Relaxed surfaces of SSc2 (R-3m)

Miller indices refer to the conventional cell with roughly a = 3.5 Å, c = 16.9 Å. A slab's termination, or an adsorbate's site, needn't be the most stable one. Unless it was free, the lattice is the bulk crystal's, which may come from another functional.

A (10-14) slab (6 S and 12 Sc atoms), relaxed in r2SCAN+rVV10:
18
Lattice="3.5441 0 0 0 6.956 0 0 0 27.3999" pbc="T T F"
S 1.772 1.601 7.206
Sc 0 3.363 7.589
Sc 0 6.785 7.777
Sc 1.772 1.47 9.883
Sc 1.772 5.091 9.889
S 0 3.266 10.058
Sc 0 0.033 12.428
S 1.772 5.189 12.432
Sc 0 3.368 12.547
Sc 1.772 1.783 14.853
Sc 1.772 5.118 14.972
S 0 6.917 14.968
S 1.772 1.884 17.342
Sc 0 0.06 17.511
Sc 0 3.68 17.517
Sc 1.772 5.321 19.623
Sc 1.772 1.788 19.811
S 0 3.55 20.194

A (10-11) slab (5 S and 10 Sc atoms), relaxed in r2SCAN+rVV10:
15
Lattice="3.5441 0 0 -1.772 5.7171 0 0 0 28.4613" pbc="T T F"
Sc 0 4.171 7.741
S 0 0.24 7.893
Sc 1.772 1.655 9.013
Sc 1.772 4.651 10.286
S 1.772 0.492 11.22
Sc 0 2.163 11.912
Sc 0 5.17 13.484
S 0 1.099 14.231
Sc 1.772 2.744 14.978
Sc 0 0.034 16.55
S 1.772 1.705 17.241
Sc 0 3.263 18.175
Sc 1.772 0.542 19.449
S 0 1.957 20.568
Sc 1.772 3.744 20.721

A (0001) slab (3 S and 6 Sc atoms), relaxed in r2SCAN+rVV10:
9
Lattice="3.5441 0 0 -1.772 3.0693 0 0 0 29.1157" pbc="T T F"
Sc 0 0 7.462
S 0 2.046 8.911
Sc 1.772 1.023 10.413
Sc 0 2.046 13.075
S 1.772 1.023 14.558
Sc 0 0 16.041
Sc 1.772 1.023 18.703
S 0 0 20.205
Sc 0 2.046 21.654

A (20-25) slab (10 S and 20 Sc atoms), relaxed in r2SCAN+rVV10:
30
Lattice="3.5441 0 0 -1.772 12.3581 0 0 0 28.1077" pbc="T T F"
S 1.772 5.769 7.413
Sc 0 3.969 7.696
Sc 0 7.353 8.274
S 0 0.034 8.923
Sc 0 10.591 9.152
Sc 1.772 1.755 9.48
Sc 1.772 5.01 10.024
S 0 6.704 10.657
Sc 1.772 8.522 10.873
Sc 1.772 11.831 11.553
S 1.772 1.249 11.937
Sc 0 3.028 12.221
Sc 0 6.312 13.092
S 1.772 8.108 13.387
Sc 0 9.879 13.703
Sc 1.772 0.747 14.405
S 0 2.517 14.72
Sc 1.772 4.314 15.016
Sc 1.772 7.597 15.887
S 0 9.376 16.171
Sc 1.772 11.153 16.555
Sc 0 2.104 17.235
S 1.772 3.922 17.45
Sc 0 5.615 18.083
Sc 0 8.871 18.628
Sc 1.772 0.035 18.956
S 1.772 10.591 19.185
Sc 1.772 3.273 19.834
Sc 1.772 6.656 20.412
S 0 4.857 20.694

A (1 0 -1 19) slab (12 S and 24 Sc atoms), relaxed in r2SCAN+rVV10:
36
Lattice="3.5441 0 0 -1.772 20.2362 0 0 0 26.5649" pbc="T T F"
Sc 0 3.592 7.635
S 1.772 1.988 8.418
Sc 1.772 6.346 8.378
Sc 0 9.447 9.156
S 0 5.069 9.602
Sc 0 0.952 9.942
Sc 1.772 12.375 9.986
S 1.772 8.042 10.247
Sc 1.772 3.562 10.582
Sc 0 15.257 10.786
S 0 10.994 11.107
Sc 0 6.707 11.491
Sc 1.772 18.46 11.77
S 1.772 13.931 11.97
Sc 1.772 9.595 12.26
Sc 1.772 0.926 12.642
S 0 16.914 12.653
Sc 0 12.531 13.105
Sc 0 3.953 13.46
Sc 1.772 15.557 13.923
S 1.772 19.806 13.912
Sc 1.772 6.889 14.305
S 1.772 2.552 14.594
Sc 0 18.26 14.795
Sc 0 9.776 15.074
S 0 5.489 15.458
Sc 0 1.227 15.779
Sc 1.772 12.922 15.983
S 1.772 8.441 16.318
Sc 1.772 4.109 16.579
Sc 0 15.532 16.622
S 0 11.415 16.963
Sc 0 7.036 17.409
S 1.772 14.496 18.147
Sc 1.772 10.138 18.186
Sc 0 12.892 18.93

A (10-10) slab (10 S and 20 Sc atoms), relaxed in r2SCAN+rVV10 with the first 9 atoms held:
30
Lattice="3.5441 0 0 0 16.8744 0 0 0 25.1309" pbc="T T F"
Sc 0 1.483 11.542
S 0 5.625 11.542
Sc 0 9.767 11.542
Sc 1.772 7.108 12.565
S 1.772 11.25 12.565
Sc 1.772 15.391 12.565
S 0 0 13.589
Sc 0 4.142 13.589
Sc 0 12.733 13.589
Sc 0 3.845 7.971
S 1.772 5.622 8.293
Sc 1.772 1.227 8.414
Sc 1.772 9.703 8.898
S 0 11.423 9.329
Sc 0 6.989 9.47
Sc 0 15.409 9.535
Sc 1.772 4.128 10.536
S 1.772 0.005 10.554
Sc 1.772 12.728 10.578
Sc 1.772 9.758 14.535
S 1.772 5.595 14.62
Sc 1.772 1.441 14.756
Sc 0 7.068 15.638
Sc 0 15.407 15.592
S 0 11.035 15.799
Sc 1.772 12.745 16.262
Sc 1.772 4.29 16.77
S 1.772 16.643 16.89
Sc 0 1.469 17.36
S 0 5.716 17.726

A (1 0 -1 16) slab (11 S and 22 Sc atoms), relaxed in r2SCAN+rVV10:
33
Lattice="3.5441 0 0 0 17.3089 0 0 0 27.0143" pbc="T T F"
Sc 0 4.209 7.621
S 1.772 2.547 8.287
Sc 1.772 6.885 8.511
Sc 0 10.002 9.459
Sc 0 1.414 9.744
S 0 5.556 9.687
S 1.772 8.508 10.437
Sc 1.772 12.789 10.412
Sc 1.772 3.98 10.56
Sc 0 15.832 11.43
S 0 11.407 11.529
Sc 0 7.122 11.64
S 1.772 14.328 12.405
Sc 1.772 1.368 12.46
Sc 1.772 9.918 12.554
Sc 0 4.187 13.454
S 0 17.202 13.507
Sc 0 12.907 13.56
Sc 1.772 7.176 14.46
S 1.772 2.767 14.609
Sc 1.772 15.727 14.555
Sc 0 9.973 15.374
S 0 5.688 15.486
Sc 0 1.263 15.585
Sc 1.772 13.115 16.454
Sc 1.772 4.305 16.602
S 1.772 8.586 16.577
S 0 11.538 17.327
Sc 0 15.68 17.27
Sc 0 7.093 17.556
Sc 1.772 10.209 18.503
S 1.772 14.548 18.728
Sc 0 12.886 19.393

A (01-12) slab (10 S and 20 Sc atoms), relaxed in r2SCAN+rVV10:
30
Lattice="3.5441 0 0 0 11.9708 0 0 0 29.3743" pbc="T T F"
Sc 1.772 0.985 7.634
Sc 0 3.575 7.803
S 1.772 5.143 8.791
S 1.772 10.78 8.792
Sc 0 0.05 10.24
Sc 1.772 2.888 10.308
Sc 0 5.952 10.401
Sc 1.772 8.89 10.432
S 0 3.88 11.812
S 0 10.018 11.806
Sc 0 7.837 13.125
Sc 0 1.813 13.215
Sc 1.772 4.94 13.251
Sc 1.772 10.935 13.337
S 1.772 2.838 14.687
S 1.772 8.823 14.687
Sc 1.772 6.711 16.038
Sc 1.772 0.735 16.123
Sc 0 3.863 16.159
Sc 0 9.81 16.249
S 0 1.795 17.562
S 0 7.628 17.568
Sc 1.772 8.756 18.942
Sc 0 11.694 18.973
Sc 1.772 2.787 19.066
Sc 0 5.625 19.134
S 1.772 0.532 20.583
S 1.772 6.866 20.582
Sc 0 2.1 21.571
Sc 1.772 4.69 21.741

A (1 0 -1 13) slab (10 S and 20 Sc atoms), relaxed in r2SCAN+rVV10:
30
Lattice="3.5441 0 0 -1.772 14.4407 0 0 0 27.5945" pbc="T T F"
Sc 0 5.023 7.612
S 1.772 3.322 8.158
Sc 1.772 7.663 8.702
Sc 0 2.084 9.531
S 0 6.232 9.754
Sc 0 10.596 9.819
Sc 1.772 4.6 10.521
S 1.772 9.101 10.785
Sc 1.772 13.521 11.049
Sc 0 7.617 11.841
S 0 11.959 11.907
Sc 1.772 1.794 12.21
Sc 1.772 10.45 12.943
S 0 0.288 13.251
Sc 0 4.717 13.453
Sc 0 13.163 14.141
S 1.772 3.151 14.343
Sc 1.772 7.43 14.652
Sc 0 1.645 15.384
S 0 5.921 15.688
Sc 0 10.264 15.753
Sc 1.772 4.359 16.545
S 1.772 8.78 16.809
Sc 1.772 13.28 17.073
Sc 0 7.285 17.776
S 0 11.648 17.841
Sc 1.772 1.355 18.064
Sc 1.772 10.217 18.893
S 0 0.117 19.436
Sc 0 12.858 19.982

A (1 0 -1 10) slab (10 S and 20 Sc atoms), relaxed in r2SCAN+rVV10:
30
Lattice="3.5441 0 0 0 11.6752 0 0 0 29.8217" pbc="T T F"
Sc 0 6.149 7.598
S 1.772 4.4 7.99
Sc 1.772 8.636 8.902
Sc 0 3.051 9.249
S 0 7.142 9.858
Sc 1.772 5.445 10.457
Sc 0 11.628 10.463
S 1.772 9.951 11.058
Sc 1.772 2.492 11.895
Sc 0 8.377 12.04
S 0 0.888 12.774
Sc 0 5.219 13.355
Sc 1.772 10.897 13.451
S 1.772 3.611 14.174
Sc 1.772 7.9 14.789
Sc 0 2.003 15.032
S 0 6.291 15.648
Sc 0 10.68 16.371
Sc 1.772 4.683 16.467
S 1.772 9.015 17.048
Sc 1.772 1.525 17.782
Sc 0 7.411 17.927
S 0 11.626 18.764
Sc 0 4.458 19.365
Sc 1.772 9.95 19.359
S 1.772 2.76 19.964
Sc 1.772 6.851 20.572
Sc 0 1.266 20.92
S 0 5.502 21.832
Sc 1.772 3.753 22.223

A (0 1 -1 17) slab (11 S and 22 Sc atoms), relaxed in r2SCAN+rVV10:
33
Lattice="3.5441 0 0 1.772 18.2795 0 0 0 25.9074" pbc="T T F"
Sc 3.544 1.353 7.703
S 3.544 3.81 8.079
Sc 3.544 16.881 8.458
Sc 3.544 6.067 9.149
Sc 1.772 13.816 9.247
S 1.772 0.956 9.401
Sc 1.772 3.452 9.947
Sc 3.544 10.704 10.133
S 1.772 16.17 10.109
S 3.544 13.144 10.886
Sc 3.544 0.266 11.032
Sc 1.772 7.761 11.209
S 1.772 10.23 11.835
Sc 3.544 15.549 11.814
Sc 3.544 4.93 12.289
Sc 1.772 12.641 12.643
S 3.544 7.355 12.954
Sc 1.772 2.07 13.264
Sc 3.544 9.781 13.618
S 1.772 4.481 14.072
Sc 1.772 17.442 14.093
Sc 1.772 6.95 14.698
Sc 3.544 14.445 14.875
S 3.544 1.567 15.021
Sc 3.544 4.007 15.775
S 3.544 16.82 15.798
Sc 1.772 11.259 15.96
S 1.772 13.755 16.506
Sc 1.772 0.895 16.66
Sc 3.544 8.644 16.758
Sc 1.772 16.109 17.449
S 3.544 10.901 17.829
Sc 3.544 13.358 18.204
